Relaxed point defects in Pt5In (Cmmm)

Each is one defect in a periodic cell, named by the atoms that it adds and removes. Nearby atoms may have rearranged, and its site needn't be the most stable one. Unless it was free, the lattice is the bulk crystal's, which may come from another functional.

One interstitial C atom (CIn12Pt60), relaxed in r2SCAN with the lattice free:
73
Lattice="-6.0456 6.0165 -7.92 -6.0624 -6.0336 -7.92 -24.2159 -0.0341 -15.8401" pbc="T T T"
In -34.312 -0.066 -29.689
Pt -32.244 -0.091 -27.691
In -30.252 -0.052 -25.72
Pt -30.263 2.01 -23.769
Pt -28.252 3.936 -23.75
Pt -28.226 -0.048 -23.742
C -27.244 -3.051 -22.812
Pt -24.192 -1.996 -21.779
In -26.222 -0.02 -21.769
In -22.178 -0.017 -21.774
Pt -28.256 1.939 -21.791
Pt -24.202 1.955 -21.781
Pt -26.215 4.008 -21.791
Pt -26.132 -4.152 -21.671
Pt -28.356 -1.951 -21.671
Pt -24.177 -4.019 -19.772
Pt -26.234 -2.071 -19.785
Pt -22.187 -2.089 -19.811
Pt -24.216 -0.04 -19.817
Pt -20.177 -0.021 -19.795
Pt -26.252 2.011 -19.829
Pt -22.195 2.016 -19.785
Pt -24.205 3.924 -19.794
In -22.202 -0.084 -17.866
Pt -24.295 1.918 -17.868
Pt -22.188 -4.074 -17.802
Pt -24.214 -2.03 -17.832
Pt -20.191 -2.012 -17.802
In -18.173 -0.018 -17.8
Pt -20.166 1.956 -17.821
Pt -22.196 4.008 -17.821
Pt -22.354 1.907 -15.972
Pt -20.009 4.057 -15.972
Pt -16.135 -3.985 -15.85
Pt -20.174 -4.005 -15.83
Pt -18.162 -2.079 -15.849
Pt -20.2 -0.021 -15.822
Pt -16.135 -0.033 -15.848
Pt -18.121 2.025 -15.846
Pt -14.136 2.013 -15.828
Pt -16.119 3.968 -15.828
Pt -14.133 -4.047 -13.855
Pt -16.139 -2.021 -13.855
Pt -12.115 -2.007 -13.86
In -18.11 -0.076 -13.87
In -14.139 -0.036 -13.854
Pt -12.126 1.944 -13.859
Pt -16.142 1.959 -13.859
Pt -14.113 4.023 -13.859
Pt -12.112 -3.977 -11.874
Pt -14.122 -2.068 -11.865
Pt -10.066 -2.064 -11.909
Pt -16.14 -0.031 -11.874
Pt -12.102 -0.013 -11.897
Pt -14.13 2.037 -11.891
Pt -10.084 2.018 -11.865
Pt -12.14 3.966 -11.852
Pt -10.089 -4.03 -9.888
Pt -12.023 -1.97 -9.947
Pt -8.075 -2.022 -9.888
In -14.116 0.031 -9.946
In -10.061 -0.002 -9.914
Pt -12.103 1.978 -9.912
Pt -8.051 1.97 -9.913
Pt -10.096 4.028 -9.913
Pt -6.088 -2.06 -7.926
Pt -12.053 0.031 -7.932
Pt -8.074 -0.002 -7.928
Pt -8.074 3.95 -7.93
Pt -6.094 5.967 -7.932
In -6.1 0.041 -5.95
Pt -4.074 0.039 -3.931
In -2.041 -0.017 -1.994
